Relaxed structures: Fm-3m NbN(100) on P4/nmm SnO(001)

8 cells of NbN(100) on 5 of SnO(001), with [010] along [120]; the film is strained by −3.6% and −3.6% in the plane and +1.5% along its normal. The learned potential PET-MAD placed the film on the substrate, for up to three pairs of terminations. DFT then relaxed up to 6 Å on each side of the interface, with the rest of the substrate held and the rest of the film rigid, and the same atoms of each slab alone.

The interface (48 N, 48 Nb, 50 O and 50 Sn atoms), relaxed in r2SCAN+rVV10:
196
Lattice="3.7972 7.5945 0 -7.5945 3.7972 0 0 0 50.4" pbc="T T F"
Sn -3.802 1.901 7.033
Sn -0.005 1.901 7.033
Sn -3.802 5.698 7.033
Sn -0.005 5.698 7.033
Sn -3.802 9.496 7.033
O -0.006 0.004 8.194
O -1.905 1.902 8.195
O -3.803 3.801 8.194
O -0.006 3.801 8.194
O -5.702 5.699 8.195
O -1.905 5.699 8.195
O 1.892 5.699 8.195
O -3.803 7.598 8.194
O -0.006 7.598 8.194
O -1.905 9.496 8.195
Sn -5.7 3.8 9.347
Sn -1.903 3.8 9.347
Sn 1.894 3.8 9.347
Sn -1.903 7.598 9.347
Sn 1.894 7.598 9.347
Sn -3.797 1.899 11.938
Sn 0 1.899 11.938
Sn -3.797 5.696 11.938
Sn 0 5.696 11.938
Sn -3.797 9.493 11.938
O 0 0 13.09
O -1.899 1.899 13.09
O -3.797 3.797 13.09
O 0 3.797 13.09
O -5.696 5.696 13.09
O -1.899 5.696 13.09
O 1.899 5.696 13.09
O -3.797 7.594 13.09
O 0 7.594 13.09
O -1.899 9.493 13.09
Sn -5.696 3.797 14.242
Sn -1.899 3.797 14.242
Sn 1.899 3.797 14.242
Sn -1.899 7.594 14.242
Sn 1.899 7.594 14.242
Sn -3.797 1.899 16.709
Sn 0 1.899 16.709
Sn -3.797 5.696 16.709
Sn 0 5.696 16.709
Sn -3.797 9.493 16.709
O 0 0 17.861
O -1.899 1.899 17.861
O -3.797 3.797 17.861
O 0 3.797 17.861
O -5.696 5.696 17.861
O -1.899 5.696 17.861
O 1.899 5.696 17.861
O -3.797 7.594 17.861
O 0 7.594 17.861
O -1.899 9.493 17.861
Sn -5.696 3.797 19.012
Sn -1.899 3.797 19.012
Sn 1.899 3.797 19.012
Sn -1.899 7.594 19.012
Sn 1.899 7.594 19.012
Sn -3.797 1.899 21.48
Sn 0 1.899 21.48
Sn -3.797 5.696 21.48
Sn 0 5.696 21.48
Sn -3.797 9.493 21.48
O 0 0 22.631
O -1.899 1.899 22.631
O -3.797 3.797 22.631
O 0 3.797 22.631
O -5.696 5.696 22.631
O -1.899 5.696 22.631
O 1.899 5.696 22.631
O -3.797 7.594 22.631
O 0 7.594 22.631
O -1.899 9.493 22.631
Sn -5.696 3.797 23.783
Sn -1.899 3.797 23.783
Sn 1.899 3.797 23.783
Sn -1.899 7.594 23.783
Sn 1.899 7.594 23.783
Sn 0.029 9.466 26.186
Sn 0.059 1.928 26.302
Sn -3.818 5.727 26.266
Sn 0.037 5.659 26.288
Sn -3.821 9.487 26.268
O -3.793 3.772 27.333
O -1.876 9.468 27.331
O -1.882 1.926 27.37
O -7.554 3.811 27.45
O -1.898 5.693 27.422
O -3.787 7.613 27.41
O 0.038 7.587 27.359
O -0.001 3.789 27.508
O -5.664 5.665 27.483
O 1.902 5.715 27.456
Sn -5.639 3.72 28.513
Sn -1.949 3.799 28.516
Sn -1.861 7.604 28.529
Sn 1.915 7.64 28.544
Sn -5.649 7.608 28.705
N -7.317 3.954 31.245
N -3.516 2.038 31.254
N -0.626 3.004 31.311
N -4.431 4.945 31.311
N -1.595 5.831 31.264
N -2.567 8.733 31.425
N 1.239 6.786 31.498
Nb -1.604 1.1 31.625
Nb -5.398 3.06 31.579
Nb -2.534 3.924 31.564
Nb -6.378 5.81 31.644
Nb 0.244 4.926 31.687
Nb -3.431 6.781 31.665
Nb -0.694 7.743 31.665
N -5.392 7.758 31.73
Nb -4.417 9.706 31.713
Nb -3.485 2.105 33.545
Nb -0.706 2.969 33.596
Nb -7.271 3.988 33.576
Nb -4.442 4.832 33.584
Nb -1.599 5.872 33.589
Nb 1.249 6.763 33.713
Nb -2.546 8.676 33.663
N -1.609 1.075 33.844
N 0.258 4.864 33.833
N -6.331 5.882 33.8
N -3.524 6.764 33.823
N -5.419 2.975 33.85
N -2.533 3.99 33.855
Nb -5.387 7.804 33.855
N -0.626 7.769 33.862
N -4.402 9.69 33.856
N -3.489 2.072 35.772
N -0.655 2.995 35.846
N -4.453 4.892 35.824
N -7.285 3.972 35.855
N -1.59 5.87 35.9
N 1.246 6.798 36.012
N -2.551 8.69 35.983
N -5.386 7.766 36.115
Nb -1.61 1.138 36.244
Nb -5.365 3.013 36.243
Nb -2.557 3.946 36.248
Nb 0.248 4.879 36.224
Nb -6.353 5.825 36.236
Nb -3.484 6.739 36.228
Nb -0.626 7.808 36.233
Nb -4.412 9.71 36.224
N -1.592 1.104 38.34
Nb -3.491 2.054 38.339
N -5.39 3.003 38.34
Nb -0.643 3.003 38.339
Nb -7.288 3.953 38.339
N -2.542 3.952 38.34
Nb -4.44 4.902 38.339
N 0.306 4.901 38.34
N -6.339 5.85 38.34
Nb -1.592 5.851 38.339
N -3.491 6.8 38.34
Nb 1.256 6.801 38.339
Nb -5.389 7.75 38.339
N -0.643 7.749 38.34
Nb -2.541 8.699 38.339
N -4.44 9.648 38.34
N -3.491 2.05 40.526
N -0.643 2.999 40.526
N -7.288 3.948 40.526
N -4.441 4.897 40.526
N -1.593 5.847 40.526
N 1.255 6.796 40.526
N -5.39 7.745 40.526
N -2.542 8.695 40.526
Nb -1.592 1.101 40.771
Nb -5.389 3 40.771
Nb -2.542 3.949 40.771
Nb 0.306 4.899 40.771
Nb -6.339 5.848 40.771
Nb -3.491 6.797 40.771
Nb -0.643 7.746 40.771
Nb -4.44 9.645 40.771
Nb -3.48 2.043 42.705
Nb -0.632 2.993 42.705
Nb -7.277 3.942 42.705
Nb -4.429 4.891 42.705
Nb -1.581 5.841 42.705
Nb 1.267 6.79 42.705
Nb -5.378 7.739 42.705
Nb -2.53 8.689 42.705
N -1.581 1.095 43.019
N -5.378 2.994 43.019
N -2.53 3.943 43.019
N 0.318 4.892 43.019
N -6.327 5.842 43.019
N -3.479 6.791 43.019
N -0.631 7.74 43.019
N -4.429 9.639 43.019

The strained slab of Fm-3m NbN(100) alone (48 N and 48 Nb atoms), relaxed in r2SCAN+rVV10:
96
Lattice="3.7972 7.5945 0 -7.5945 3.7972 0 0 0 25.6" pbc="T T F"
N -3.161 1.992 6.924
N -0.317 2.943 6.924
N -6.958 3.89 6.924
N -4.115 4.842 6.924
N -1.263 5.789 6.924
N 1.581 6.74 6.924
N -5.06 7.688 6.924
N -2.216 8.639 6.924
Nb -1.262 1.042 7.335
Nb -5.06 2.941 7.335
Nb -2.216 3.893 7.335
Nb 0.636 4.84 7.335
Nb -6.013 5.791 7.335
Nb -3.161 6.738 7.335
Nb -0.317 7.69 7.335
Nb -4.115 9.588 7.335
Nb -3.167 1.994 9.264
Nb -0.313 2.941 9.264
Nb -6.965 3.893 9.264
Nb -4.11 4.839 9.264
Nb -1.269 5.791 9.264
Nb 1.585 6.738 9.264
Nb -5.066 7.69 9.264
Nb -2.212 8.637 9.264
N -1.268 1.045 9.485
N -5.065 2.943 9.485
N -2.213 3.89 9.485
N 0.631 4.842 9.485
N -6.011 5.789 9.485
N -3.166 6.741 9.485
N -0.315 7.688 9.485
N -4.112 9.586 9.485
N -3.165 1.994 11.532
N -0.315 2.942 11.532
N -6.963 3.892 11.532
N -4.113 4.84 11.532
N -1.267 5.791 11.532
N 1.583 6.739 11.532
N -5.064 7.689 11.532
N -2.214 8.638 11.532
Nb -1.27 1.046 11.806
Nb -5.068 2.945 11.806
Nb -2.21 3.889 11.806
Nb 0.628 4.844 11.806
Nb -6.007 5.787 11.806
Nb -3.169 6.742 11.806
Nb -0.312 7.686 11.806
Nb -4.109 9.585 11.806
N -1.264 1.042 13.914
Nb -3.163 1.992 13.913
N -5.062 2.94 13.914
Nb -0.315 2.941 13.913
Nb -6.96 3.89 13.913
N -2.214 3.89 13.914
Nb -4.112 4.84 13.913
N 0.634 4.839 13.914
N -6.011 5.788 13.914
Nb -1.264 5.789 13.913
N -3.163 6.737 13.914
Nb 1.584 6.738 13.913
Nb -5.061 7.688 13.913
N -0.315 7.687 13.914
Nb -2.213 8.637 13.913
N -4.112 9.585 13.914
N -3.163 1.987 16.1
N -0.315 2.936 16.1
N -6.961 3.886 16.1
N -4.113 4.835 16.1
N -1.265 5.784 16.1
N 1.583 6.734 16.1
N -5.062 7.683 16.1
N -2.214 8.632 16.1
Nb -1.264 1.039 16.345
Nb -5.061 2.938 16.345
Nb -2.214 3.887 16.345
Nb 0.634 4.836 16.345
Nb -6.011 5.786 16.345
Nb -3.163 6.735 16.345
Nb -0.315 7.684 16.345
Nb -4.112 9.583 16.345
Nb -3.152 1.981 18.279
Nb -0.304 2.93 18.279
Nb -6.949 3.88 18.279
Nb -4.101 4.829 18.279
Nb -1.253 5.778 18.279
Nb 1.595 6.728 18.279
Nb -5.051 7.677 18.279
Nb -2.203 8.626 18.279
N -1.253 1.033 18.594
N -5.05 2.931 18.594
N -2.202 3.881 18.594
N 0.646 4.83 18.594
N -5.999 5.779 18.594
N -3.151 6.729 18.594
N -0.304 7.678 18.594
N -4.101 9.577 18.594
